Relaxed point defects in Li2SiN2 (I-42d)

Each is one defect in a periodic cell, named by the atoms that it adds and removes. Nearby atoms may have rearranged, and its site needn't be the most stable one. Unless it was free, the lattice is the bulk crystal's, which may come from another functional.

One N vacancy (Li32N31Si16, charge +3), loosely relaxed in r2SCAN:
79
Lattice="-9.7072 0 0 0 -9.7072 0 -4.8536 -4.8536 7.8129" pbc="T T T"
Si -9.67 -4.876 0.046
Si -4.818 -4.85 0.02
Li -7.278 -9.917 0.616
Li -2.505 -9.696 0.647
Li -7.229 -4.779 0.556
Li -2.405 -4.834 0.587
N -0.802 -6.134 0.946
N -5.644 -1.267 0.926
N -4.11 -8.495 0.974
N -5.645 -6.014 1.024
N -8.882 -3.644 0.978
N -4.004 -3.64 0.976
N -0.802 -1.154 0.998
Li -2.514 -7.281 1.302
Li -7.277 -7.074 1.332
Li -7.228 -2.503 1.39
Li -2.406 -2.438 1.366
Si -9.672 -2.408 1.903
Si -4.82 -2.431 1.932
Si -4.896 -7.285 1.958
Si -9.948 -6.955 2.272
Li -4.942 -9.728 2.478
Li -4.709 -4.837 2.466
N -8.439 -11.327 2.867
N -3.631 -11.297 2.883
Li -9.946 -9.814 2.873
N -6.141 -8.101 2.881
N -8.485 -6.539 2.922
Li -9.316 -4.547 2.93
N -10.883 -3.152 2.912
N -5.999 -3.24 2.938
N -10.978 -8.049 3.009
N -3.696 -6.502 2.966
Li -7.004 -4.964 3.201
Li -2.344 -4.801 3.274
Li -7.274 -9.765 3.395
Li -2.624 -9.625 3.356
Si -2.408 -12.065 3.863
Si -7.307 -7.368 3.937
Si -7.258 -2.473 3.872
Si -2.506 -7.222 3.987
Li -4.821 -12.068 4.391
Li -4.915 -7.305 4.434
Li -9.702 -12.092 4.475
N -8.121 -3.734 4.732
N -11.344 -10.823 4.824
Li -9.755 -7.39 4.81
N -3.211 -3.569 4.847
N -6.493 -11.022 4.943
N -8.065 -8.57 4.914
N -6.509 -6.134 4.884
N -11.358 -6.003 4.876
Li -4.909 -4.734 4.945
N -3.264 -8.402 5.026
Li -4.85 -9.745 5.284
Li -9.771 -4.824 5.327
Li -9.676 -9.769 5.375
Si -7.363 -4.914 5.771
Si -12.162 -4.773 5.824
Si -7.263 -9.779 5.902
Si -12.113 -9.664 5.891
Li -7.479 -12.221 6.408
Li -12.129 -12.082 6.368
Li -7.194 -7.338 6.49
Li -11.853 -7.174 6.554
N -6.119 -13.802 6.747
N -10.855 -8.897 6.828
Li -4.449 -7.599 6.826
N -13.333 -5.606 6.84
N -8.548 -5.633 6.795
N -10.998 -13.745 6.882
Li -5.092 -12.034 6.892
N -13.294 -10.517 6.893
N -8.484 -10.547 6.883
N -6.029 -8.986 6.851
Li -9.8 -12.116 7.282
Li -9.561 -7.3 7.296
Si -5.092 -5.193 7.484
Si -9.748 -4.851 7.803

One N vacancy (Li32N31Si16, charge -1), loosely relaxed in r2SCAN:
79
Lattice="-9.7072 0 0 0 -9.7072 0 -4.8536 -4.8536 7.8129" pbc="T T T"
Si -9.711 -4.88 0.038
Li -2.349 -9.67 0.577
Li -7.263 -4.777 0.56
Li -2.432 -4.825 0.597
Li -7.267 -9.506 0.707
N -0.792 -1.298 0.86
N -4.133 -8.491 0.963
N -5.652 -6.04 0.987
N -8.886 -3.648 0.982
N -4.083 -3.637 0.977
N -5.65 -1.223 0.986
N -0.834 -5.981 1.086
Li -2.405 -7.282 1.365
Li -7.287 -2.363 1.371
Li -2.438 -2.417 1.359
Li -7.316 -7.035 1.492
Si -9.711 -2.42 1.919
Si -4.899 -7.285 1.962
Si -4.861 -2.423 1.964
Si -9.633 -7.187 2.06
Li -9.653 -9.626 2.255
Li -4.846 -9.696 2.58
Li -4.834 -4.854 2.551
Li -9.7 -4.798 2.561
N -3.628 -11.36 2.926
N -8.515 -11.309 2.916
N -10.911 -8.121 2.906
N -6.18 -8.016 2.9
N -3.661 -6.544 2.928
N -10.911 -3.208 2.905
N -6.073 -3.188 2.957
N -8.587 -6.306 3.201
Li -2.365 -4.928 3.24
Li -2.35 -9.768 3.327
Li -7.327 -9.636 3.383
Li -7.294 -4.789 3.377
Si -7.292 -12.083 3.911
Si -2.433 -7.353 3.872
Si -2.429 -2.477 3.891
Si -7.31 -7.203 3.981
Li -9.72 -12.176 4.464
Li -9.735 -7.347 4.535
Li -4.847 -12.084 4.563
Li -4.742 -7.058 4.732
N -3.198 -8.6 4.834
N -11.319 -6.143 4.821
N -3.215 -3.713 4.806
N -11.351 -11.015 4.924
N -6.504 -10.859 4.86
N -6.49 -6.012 4.915
N -8.071 -3.574 4.918
N -8.064 -8.445 4.957
Li -9.704 -9.752 5.204
Li -9.667 -4.994 5.153
Li -4.911 -4.756 5.159
Li -4.869 -9.658 5.294
Si -12.196 -4.984 5.778
Si -12.141 -9.786 5.859
Si -7.283 -9.681 5.885
Si -7.287 -4.807 5.886
Li -12.181 -12.252 6.424
Li -12.138 -7.374 6.368
N -13.527 -5.94 6.386
Li -7.201 -12.101 6.455
Li -7.22 -7.228 6.514
N -11.025 -13.881 6.827
N -6.042 -13.758 6.833
N -10.921 -8.959 6.806
N -8.503 -5.618 6.842
N -13.358 -10.545 6.871
N -8.482 -10.495 6.853
N -6.052 -8.94 6.855
Li -9.725 -12.155 7.174
Li -4.85 -7.383 7.226
Li -9.695 -7.292 7.202
Li -4.761 -12.281 7.464
Si -14.41 -5.011 7.617
Si -9.707 -9.712 7.807
Si -9.746 -4.87 7.799

One N vacancy (Li32N31Si16, charge -3), loosely relaxed in r2SCAN:
79
Lattice="-9.7072 0 0 0 -9.7072 0 -4.8536 -4.8536 7.8129" pbc="T T T"
Si -4.807 -9.682 -0.001
Si -9.772 -9.659 0.136
Li -2.432 -9.761 0.588
Li -7.184 -9.68 0.589
N -1.057 -6.035 0.627
Li -7.464 -5.022 0.623
Li -2.596 -4.955 0.663
N -9.035 -3.71 0.93
N -3.973 -8.512 0.986
N -5.439 -6.058 1.006
N -4.113 -3.585 0.954
N -0.87 -1.307 0.969
N -5.633 -1.18 0.971
Li -7.364 -2.441 1.348
Li -2.483 -2.466 1.39
Si -8.695 -8.112 1.461
Li -6.815 -7.158 1.488
Li -1.83 -7.465 1.555
Si -4.609 -7.257 1.995
Si -9.787 -2.537 1.962
Si -4.902 -2.415 1.958
Li -9.77 -5.414 2.19
Li -4.957 -9.699 2.526
Li -9.945 -9.83 2.617
Li -4.852 -4.841 2.593
N -8.287 -6.577 2.704
N -8.585 -11.458 2.934
N -6.12 -3.194 2.924
N -3.708 -11.358 2.978
N -5.808 -7.988 3.049
N -3.466 -6.443 2.968
N -11.009 -3.242 2.971
Li -7.539 -9.687 3.17
N -10.951 -8.296 3.2
Li -7.396 -4.823 3.299
Li -2.576 -9.706 3.391
Li -2.354 -4.88 3.428
Si -7.338 -12.125 3.927
Si -7.164 -7.253 3.852
Si -2.478 -12.136 3.961
Si -12.06 -7.331 4.004
Li -9.592 -7.297 4.028
Li -9.75 -12.103 4.542
Li -4.781 -7.147 4.541
Li -4.891 -12.017 4.6
N -6.566 -10.861 4.823
N -8.07 -8.398 4.799
N -11.418 -10.903 4.911
N -6.482 -5.987 4.859
N -3.236 -3.655 4.938
N -8.102 -3.634 4.9
N -3.287 -8.404 5.008
N -11.323 -6.085 5.003
Li -9.857 -9.456 5.11
Li -4.946 -9.527 5.142
Li -9.704 -4.866 5.254
Li -4.853 -4.774 5.409
Si -7.345 -9.621 5.775
Si -12.233 -9.697 5.883
Si -12.114 -4.832 5.927
Si -7.286 -4.805 5.863
Li -7.302 -7.218 6.384
Li -12.207 -7.28 6.515
Li -12.276 -12.158 6.702
N -13.493 -10.474 6.72
N -8.581 -10.375 6.728
N -6.108 -8.769 6.654
N -10.84 -13.75 6.811
N -8.474 -5.633 6.841
N -6.088 -13.77 6.853
Li -7.109 -11.917 6.852
N -11.046 -8.929 6.916
N -13.325 -5.565 6.971
Li -9.778 -7.228 7.099
Li -9.65 -12.093 7.203
Li -4.909 -7.241 7.235
Li -4.875 -12.072 7.306
Si -5.035 -9.691 7.665
Si -9.745 -9.652 7.787

One N vacancy (Li32N31Si16, charge -2, atomic moments summing to 0.4 μB), loosely relaxed in r2SCAN:
79
Lattice="-9.7072 0 0 0 -9.7072 0 -4.8536 -4.8536 7.8129" pbc="T T T"
Si -9.678 -4.9 0.007
Si -4.942 -0.032 0.009
Li -2.403 -9.763 0.578
Li -2.4 -4.916 0.609
Li -7.181 -4.511 0.617
Li -7.714 -8.764 0.795
N -0.843 -1.355 0.904
N -4.125 -8.526 0.97
N -0.743 -6.077 1.018
N -5.588 -6.038 0.974
N -8.913 -3.663 0.975
N -4.071 -3.656 0.957
N -5.631 -1.262 0.996
Li -7.511 -1.728 1.141
Li -2.301 -7.373 1.322
Li -2.459 -2.482 1.393
Li -7.234 -6.737 1.624
Si -9.745 -2.493 1.947
Si -9.483 -7.293 1.991
Si -4.843 -7.29 1.955
Si -4.885 -2.467 1.958
Li -9.685 -9.746 2.355
Li -9.724 -4.898 2.541
Li -4.81 -4.872 2.539
Li -4.893 -9.726 2.567
N -3.642 -11.401 2.932
N -10.836 -8.132 2.886
N -6.094 -7.98 2.947
N -3.583 -6.536 2.881
N -10.942 -3.287 2.929
N -8.569 -11.395 2.968
N -6.058 -3.254 2.975
N -8.527 -6.327 3.18
Li -2.368 -9.783 3.286
Li -7.383 -9.64 3.283
Li -2.393 -4.93 3.314
Li -7.289 -4.806 3.448
Si -12.074 -7.351 3.834
Si -2.441 -2.502 3.91
Si -7.294 -2.424 3.888
Si -7.271 -7.227 4
Li -9.717 -12.213 4.481
Li -4.853 -12.103 4.514
Li -9.69 -7.317 4.513
Li -4.709 -7.059 4.698
N -6.494 -10.891 4.826
N -3.15 -8.589 4.785
N -11.32 -6.136 4.837
N -3.237 -3.723 4.837
N -11.337 -11.022 4.894
N -8.044 -8.471 4.944
N -8.063 -3.608 4.935
N -6.482 -6.042 4.971
Li -9.68 -9.758 5.159
Li -9.696 -4.963 5.198
Li -4.841 -9.651 5.261
Li -4.926 -4.757 5.26
Si -12.113 -9.781 5.825
Si -12.207 -4.978 5.831
Si -7.264 -9.715 5.856
Si -7.311 -4.844 5.92
Li -12.145 -7.384 6.317
Li -7.235 -12.142 6.433
Li -12.228 -12.226 6.473
Li -7.261 -7.275 6.545
N -13.516 -5.942 6.471
N -11.027 -13.863 6.837
N -13.353 -10.492 6.79
N -8.465 -10.528 6.825
N -10.882 -8.962 6.767
N -6.052 -8.974 6.844
N -8.549 -5.646 6.845
N -6.091 -13.792 6.892
Li -9.75 -12.177 7.189
Li -4.903 -7.378 7.24
Li -9.729 -7.291 7.224
Li -4.826 -12.228 7.336
Si -14.427 -5.002 7.719
Si -9.673 -9.725 7.773

One N vacancy (Li64N63Si32, charge +1), relaxed in r2SCAN:
159
Lattice="0 -9.7072 -7.8129 -9.7072 0 -7.8129 9.7072 0 -7.8129" pbc="T T T"
N -1.238 -8.091 -20.535
Li -2.501 -9.701 -20.12
Si 2.418 -7.314 -19.556
Li -0.01 -7.303 -18.953
N -3.217 -8.484 -18.557
N 1.631 -8.515 -18.568
N -1.634 -6.068 -18.574
Li -4.863 -9.7 -18.169
Li -0.009 -4.845 -18.164
Si -2.427 -9.7 -17.586
Si 2.416 -4.86 -17.59
Li -2.42 -7.276 -16.989
Li 2.409 -7.288 -17.001
N -6.081 -8.903 -16.566
N -1.214 -8.923 -16.603
N 3.633 -8.922 -16.607
N -3.633 -5.638 -16.607
N 1.207 -5.644 -16.608
N -1.215 -4.062 -16.607
Li -4.837 -7.276 -16.217
Li -0.005 -7.281 -16.217
Li 4.825 -7.279 -16.212
Li -0.02 -2.404 -16.212
Si -4.843 -9.706 -15.623
Si 9.657 -9.672 -15.579
Si 4.847 -4.855 -15.629
Si -4.843 -4.85 -15.629
Si -0.002 -4.85 -15.633
Li 2.419 -9.705 -15.028
Li -2.424 -4.851 -15.036
Li 2.42 -4.867 -15.046
N -0.785 -6.062 -14.651
N 4.057 -6.066 -14.65
N 0.784 -3.627 -14.665
N -4.055 -8.495 -14.649
N 0.78 -8.495 -14.649
N 5.622 -8.495 -14.649
N -5.622 -6.058 -14.647
N -4.069 -3.636 -14.647
N -0.792 -1.184 -14.6
Li -2.421 -7.279 -14.265
Li 2.418 -7.283 -14.272
Li 7.243 -7.277 -14.291
Li -7.227 -7.169 -14.283
Li 2.444 -2.464 -14.253
Li -2.435 -2.431 -14.256
Si -4.843 -7.284 -13.676
Si -0.004 -7.28 -13.677
Si 4.839 -7.281 -13.676
Si 9.657 -7.318 -13.72
Si 0.012 -2.429 -13.666
Li -4.85 -4.852 -13.077
Li 0.003 -4.853 -13.092
Li 4.846 -4.859 -13.085
Li -0.121 -0.079 -12.905
N -8.495 -6.573 -12.778
N -6.082 -8.087 -12.733
N -1.214 -8.067 -12.696
N 3.633 -8.068 -12.692
N -3.644 -6.502 -12.682
N 1.21 -6.491 -12.702
N 6.061 -6.495 -12.707
N -6.073 -3.204 -12.683
N -1.207 -3.211 -12.696
N 3.648 -3.215 -12.693
N -3.648 -1.642 -12.693
N 1.23 -1.634 -12.702
Li 2.409 -9.702 -12.299
Li -7.286 -4.855 -12.33
Li -2.42 -4.859 -12.31
Li 2.428 -4.854 -12.32
Li 7.259 -4.846 -12.312
Li 2.454 -0.03 -12.273
Si -2.427 -7.29 -11.713
Si 2.422 -7.273 -11.724
Si 7.268 -7.275 -11.728
Si -2.425 -2.424 -11.723
Si 2.435 -2.433 -11.715
Si 7.285 -2.428 -11.713
Li 0.001 -7.273 -11.176
Li -4.863 -7.29 -11.13
Li 4.85 -7.272 -11.133
Li -4.858 -2.425 -11.115
Li 0.001 -2.432 -11.115
Li 4.858 -2.431 -11.122
N -6.529 -6.078 -10.775
N 3.215 -6.062 -10.752
N -1.636 -1.196 -10.763
N -3.217 -8.506 -10.742
N 1.631 -8.475 -10.73
N -1.636 -6.087 -10.722
N -8.08 -3.641 -10.743
N -3.201 -3.642 -10.743
N 1.638 -3.641 -10.743
N 6.495 -3.641 -10.743
N -6.529 -1.205 -10.71
N 3.214 -1.221 -10.733
Li -4.858 -4.858 -10.371
Li 4.858 -4.851 -10.364
Li 0.001 -4.85 -10.371
Li 4.85 -0.01 -10.353
Li -0.011 -9.688 -10.348
Li 0.001 -0.01 -10.311
Si -2.424 -4.859 -9.762
Si 7.285 -4.855 -9.773
Si 2.436 -4.849 -9.771
Si 2.422 -0.009 -9.762
Si 7.268 -0.008 -9.758
Si 2.419 -9.676 -9.743
Li -2.502 -7.289 -9.18
Li 2.454 -7.253 -9.212
Li -7.285 -2.428 -9.156
Li -2.42 -2.424 -9.177
Li 2.428 -2.429 -9.167
Li 7.259 -2.437 -9.174
N -1.238 -8.899 -8.764
N -3.648 -5.641 -8.792
N 1.231 -5.648 -8.783
N -6.073 -4.079 -8.803
N -1.206 -4.072 -8.79
N 3.648 -4.067 -8.793
N -3.643 -0.781 -8.803
N 1.21 -0.791 -8.783
N 6.061 -0.787 -8.778
N -8.494 -0.71 -8.707
Li -0.122 -7.203 -8.585
Li -4.85 -2.431 -8.409
Li 0.002 -2.429 -8.395
Li 4.846 -2.424 -8.401
Si 0.013 -4.854 -7.82
Si -0.003 -0.002 -7.809
Si 4.84 -0.002 -7.81
Li -2.434 -4.85 -7.23
Li 2.445 -4.816 -7.234
Li -7.226 -0.109 -7.204
Li -2.421 -0.003 -7.221
Li 7.244 -0.002 -7.196
N -0.792 -6.098 -6.885
N 0.785 -3.655 -6.82
N -4.069 -3.646 -6.838
N -5.623 -1.224 -6.839
N -0.785 -1.22 -6.835
N 4.057 -1.215 -6.835
Li -2.425 -2.43 -6.45
Li 2.419 -2.414 -6.439
Si -4.843 -2.433 -5.856
Si -0.002 -2.432 -5.852
Si 4.846 -2.427 -5.857
Li -0.02 -4.879 -5.274
Li -4.836 -0.007 -5.27
Li -0.004 -0.001 -5.27
Li 4.826 -0.003 -5.274
N -1.215 -3.22 -4.88
N -3.633 -1.645 -4.878
N 1.206 -1.638 -4.877
Li -2.42 -0.007 -4.498
Si 2.416 -2.423 -3.895
Li -0.009 -2.438 -3.322
N -1.634 -1.215 -2.912

One N vacancy (Li64N63Si32, atomic moments summing to 0.6 μB), relaxed in r2SCAN:
159
Lattice="0 -9.7072 -7.8129 -9.7072 0 -7.8129 9.7072 0 -7.8129" pbc="T T T"
Li -0.016 -9.69 -20.976
N -1.198 -8.067 -20.505
Li 2.413 -9.689 -20.096
Si 2.418 -7.251 -19.484
Li -0.009 -7.284 -18.898
N -3.219 -8.5 -18.56
N -1.654 -6.076 -18.551
N 1.64 -8.482 -18.53
Li 0.013 -4.874 -18.193
Si 2.422 -9.704 -17.567
Si 7.277 -9.706 -17.577
Si 2.435 -4.855 -17.565
Li -2.44 -7.284 -16.989
Li 2.434 -7.279 -16.956
N -6.114 -8.949 -16.594
N -1.221 -8.921 -16.604
N 3.639 -8.923 -16.595
N -3.65 -5.643 -16.605
N 1.215 -5.645 -16.598
N -1.214 -4.087 -16.609
Li -4.881 -7.283 -16.22
Li -0.004 -7.286 -16.217
Li 4.858 -7.279 -16.223
Li 0.013 -2.487 -16.249
Si -0.007 -9.705 -15.627
Si 4.856 -9.704 -15.623
Si -0.005 -4.87 -15.625
Si 4.853 -4.855 -15.617
Li -2.441 -9.704 -15.034
Li -2.43 -4.861 -15.041
Li 2.425 -4.867 -15.029
N -0.796 -6.078 -14.65
N -4.068 -3.639 -14.659
N -0.811 -1.283 -14.701
N -4.098 -8.495 -14.648
N 0.781 -8.495 -14.648
N 5.648 -8.495 -14.648
N -5.65 -6.055 -14.649
N 4.069 -6.072 -14.648
N 0.786 -3.667 -14.64
Li -2.441 -7.285 -14.264
Li 2.426 -7.282 -14.264
Li 7.305 -7.284 -14.262
Li 2.426 -2.466 -14.26
Li -2.435 -2.446 -14.266
Li -7.291 -7.165 -14.2
Si -4.873 -7.276 -13.673
Si -0.006 -7.284 -13.671
Si 4.857 -7.285 -13.675
Si -0.007 -2.446 -13.682
Si 4.85 -2.431 -13.667
Si -9.674 -7.196 -13.615
Li -0.003 -9.703 -13.08
Li -0.009 -4.865 -13.076
Li 4.852 -4.859 -13.075
Li -4.849 -4.849 -13.087
N -1.22 -8.068 -12.693
N 3.64 -8.066 -12.701
N -6.113 -8.041 -12.703
N -3.653 -6.5 -12.697
N 1.208 -6.497 -12.698
N 6.064 -6.499 -12.694
N -6.065 -3.218 -12.71
N -1.214 -3.22 -12.688
N 3.634 -3.215 -12.69
N -3.637 -1.648 -12.705
N 1.204 -1.635 -12.711
N -8.52 -6.386 -12.553
Li -2.44 -9.706 -12.31
Li -2.434 -4.856 -12.311
Li 2.417 -4.855 -12.309
Li 7.289 -4.857 -12.32
Li -7.25 -4.835 -12.275
Li -2.422 -0.004 -12.31
Si -2.434 -7.279 -11.72
Si 2.422 -7.285 -11.729
Si 7.279 -7.284 -11.721
Si -2.43 -2.429 -11.719
Si 2.417 -2.422 -11.721
Si 7.275 -2.423 -11.713
Li -4.854 -7.278 -11.123
Li -0.004 -7.28 -11.113
Li 4.851 -7.279 -11.135
Li -4.848 -2.43 -11.141
Li -0.007 -2.427 -11.131
Li 4.846 -2.427 -11.123
N 1.64 -8.507 -10.766
N -6.46 -1.212 -10.783
N -3.219 -8.49 -10.738
N -6.46 -6.07 -10.7
N -1.648 -6.064 -10.746
N 3.201 -6.075 -10.739
N -8.043 -3.641 -10.742
N -3.218 -3.641 -10.742
N 1.635 -3.641 -10.742
N 6.492 -3.641 -10.742
N -1.648 -1.218 -10.737
N 3.2 -1.207 -10.745
Li -0.01 -9.703 -10.397
Li -0.007 -4.854 -10.354
Li 4.846 -4.854 -10.361
Li -4.855 -0.003 -10.362
Li -0.004 -0.002 -10.372
Li 4.85 -0.002 -10.35
Li -4.848 -4.851 -10.343
Si -2.43 -4.853 -9.765
Si 2.417 -4.859 -9.764
Si 7.275 -4.859 -9.771
Si -2.434 -0.004 -9.764
Li -2.422 -7.278 -9.176
Li 2.413 -7.3 -9.2
Li -7.249 -2.447 -9.209
Li -2.434 -2.426 -9.175
Li 2.417 -2.427 -9.176
Li 7.289 -2.425 -9.164
N -8.52 -0.894 -8.929
N -1.201 -8.922 -8.792
N -3.636 -5.634 -8.779
N 1.205 -5.647 -8.774
N -6.065 -4.065 -8.773
N -1.214 -4.062 -8.795
N 3.635 -4.067 -8.795
N -3.653 -0.781 -8.787
N 1.208 -0.785 -8.786
N 6.063 -0.783 -8.791
Li -4.849 -2.433 -8.398
Li -0.01 -2.418 -8.409
Li 4.851 -2.423 -8.409
Li -0.016 -7.298 -8.321
Si -9.677 -0.086 -7.869
Si 4.85 -4.851 -7.818
Si -0.006 -4.836 -7.803
Si -4.874 -0.006 -7.811
Li -7.293 -0.113 -7.283
Li -2.435 -4.837 -7.218
Li 2.427 -4.814 -7.225
Li 2.425 0 -7.22
Li 7.302 -0.001 -7.225
N -0.809 -6.001 -6.784
N -4.068 -3.643 -6.825
N 0.786 -3.615 -6.844
N -5.65 -1.227 -6.836
N -0.796 -1.203 -6.834
N 4.069 -1.21 -6.836
Li 2.425 -2.414 -6.455
Li -2.43 -2.421 -6.443
Si -0.005 -2.412 -5.859
Si 4.853 -2.427 -5.867
Li -4.881 0 -5.265
Li 4.859 -0.003 -5.262
Li 0.013 -4.795 -5.236
N -1.214 -3.196 -4.876
N -3.65 -1.639 -4.879
N 1.215 -1.638 -4.885
Li 2.434 -0.003 -4.528
Si 2.435 -2.427 -3.919
Li 0.013 -2.407 -3.293
N -1.654 -1.207 -2.933
Si 2.417 -0.031 -1.999

One N vacancy (Li64N63Si32, charge +2, atomic moments summing to 0.4 μB), relaxed in r2SCAN:
159
Lattice="0 -9.7072 -7.8129 -9.7072 0 -7.8129 9.7072 0 -7.8129" pbc="T T T"
N -1.237 -8.088 -20.522
Li -2.55 -9.692 -20.109
Si 2.429 -7.317 -19.529
Li -0.019 -7.33 -18.814
N -3.221 -8.483 -18.553
N 1.63 -8.52 -18.567
N -1.635 -6.067 -18.573
Li -4.854 -9.705 -18.172
Li -0.008 -4.847 -18.157
Si -2.421 -9.697 -17.588
Si 2.418 -4.865 -17.582
Li -2.428 -7.279 -16.971
Li 2.408 -7.293 -16.983
N -6.095 -8.916 -16.56
N -1.201 -8.917 -16.616
N 3.633 -8.921 -16.609
N 1.202 -5.658 -16.612
N -3.636 -5.643 -16.609
N -1.213 -4.079 -16.601
Li 0.036 -2.516 -16.253
Li -4.843 -7.278 -16.216
Li -0.003 -7.289 -16.186
Li 4.803 -7.276 -16.207
Si 0.002 -9.706 -15.624
Si -0.006 -4.877 -15.627
Si 4.85 -4.858 -15.622
Li -2.422 -9.703 -15.043
Li 2.421 -9.704 -15.03
Li -2.428 -4.869 -15.035
Li 2.422 -4.888 -15.046
N 0.791 -3.651 -14.667
N -4.064 -3.635 -14.652
N -4.057 -8.496 -14.649
N 0.786 -8.496 -14.649
N 5.624 -8.495 -14.649
N -5.621 -6.05 -14.641
N -0.791 -6.076 -14.644
N 4.057 -6.071 -14.649
N -0.79 -1.214 -14.624
Li -2.422 -7.288 -14.255
Li 2.421 -7.286 -14.269
Li 7.223 -7.272 -14.318
Li -7.224 -7.126 -14.276
Li -2.435 -2.465 -14.257
Li 2.461 -2.503 -14.25
Si -4.842 -7.282 -13.677
Si 0.002 -7.286 -13.674
Si 4.837 -7.283 -13.672
Si 0.025 -2.457 -13.671
Si 4.866 -2.437 -13.665
Si 9.595 -7.157 -13.572
Li -0.003 -9.702 -13.113
Li 0.006 -4.868 -13.089
Li 4.843 -4.859 -13.082
Li -4.828 -4.847 -13.083
Li -0.159 -0.102 -12.854
N -6.095 -8.075 -12.738
N -1.201 -8.074 -12.681
N 3.633 -8.07 -12.689
N -8.484 -6.535 -12.738
N -3.639 -6.506 -12.677
N 1.213 -6.492 -12.703
N 6.061 -6.494 -12.708
N -6.069 -3.202 -12.687
N -1.199 -3.215 -12.7
N 3.648 -3.218 -12.69
N -3.639 -1.641 -12.703
N 1.231 -1.636 -12.719
Li 2.408 -9.699 -12.316
Li -2.414 -4.862 -12.304
Li 2.431 -4.857 -12.319
Li -7.228 -4.848 -12.316
Li 7.259 -4.836 -12.316
Li 2.453 -0.031 -12.274
Si -2.421 -7.294 -11.709
Si 2.425 -7.272 -11.725
Si 7.25 -7.265 -11.713
Si -2.419 -2.424 -11.729
Si 2.436 -2.435 -11.715
Si 7.28 -2.427 -11.715
Li 0.012 -7.247 -11.19
Li -4.855 -7.286 -11.127
Li 4.842 -7.272 -11.127
Li -4.85 -2.427 -11.121
Li 0.004 -2.441 -11.116
Li 4.856 -2.436 -11.119
N -6.517 -6.081 -10.76
N -1.627 -1.183 -10.783
N -3.221 -8.509 -10.745
N 1.63 -8.472 -10.73
N -1.627 -6.102 -10.7
N 3.212 -6.064 -10.747
N -8.076 -3.642 -10.742
N -3.189 -3.642 -10.742
N 1.637 -3.642 -10.742
N 6.499 -3.642 -10.742
N -6.517 -1.204 -10.725
N 3.212 -1.22 -10.738
Li -0.02 -9.66 -10.486
Li -4.85 -4.857 -10.364
Li 0.004 -4.842 -10.37
Li 4.856 -4.848 -10.366
Li 4.842 -0.013 -10.358
Li 0.012 -0.036 -10.295
Si 2.429 -9.675 -9.769
Si -2.419 -4.86 -9.755
Si 7.28 -4.857 -9.771
Si 2.436 -4.849 -9.77
Si 2.425 -0.013 -9.76
Si 7.25 -0.02 -9.772
Li -2.553 -7.3 -9.189
Li 2.452 -7.253 -9.211
Li -7.228 -2.436 -9.17
Li -2.414 -2.422 -9.182
Li 2.431 -2.428 -9.167
Li 7.259 -2.448 -9.169
N -1.237 -8.903 -8.776
N -3.639 -5.643 -8.781
N 1.231 -5.647 -8.766
N -6.069 -4.082 -8.798
N -1.199 -4.068 -8.785
N 3.648 -4.065 -8.795
N -3.639 -0.778 -8.807
N 1.213 -0.792 -8.782
N 6.061 -0.79 -8.776
N -8.483 -0.749 -8.746
Li -0.162 -7.181 -8.635
Li -4.828 -2.437 -8.402
Li 0.005 -2.415 -8.397
Li 4.843 -2.425 -8.403
Si 9.595 -0.127 -7.914
Si 0.025 -4.827 -7.814
Si 4.866 -4.847 -7.82
Si -4.842 -0.002 -7.808
Si 4.838 -0.001 -7.813
Li -2.435 -4.816 -7.227
Li 2.461 -4.78 -7.236
Li -7.223 -0.156 -7.209
Li 7.224 -0.007 -7.168
N -0.79 -6.069 -6.86
N -4.064 -3.649 -6.833
N 0.791 -3.633 -6.817
N -5.621 -1.233 -6.843
N -0.791 -1.208 -6.841
N 4.057 -1.213 -6.835
Li -2.428 -2.414 -6.451
Li 2.421 -2.395 -6.439
Si -0.007 -2.407 -5.857
Si 4.85 -2.426 -5.863
Li -4.843 -0.006 -5.27
Li 4.805 -0.008 -5.278
Li 0.036 -4.768 -5.233
N -1.213 -3.205 -4.884
N -3.637 -1.641 -4.876
N 1.202 -1.626 -4.872
Li -2.428 -0.005 -4.515
Si 2.418 -2.419 -3.902
Li -0.009 -2.438 -3.328
N -1.635 -1.218 -2.911
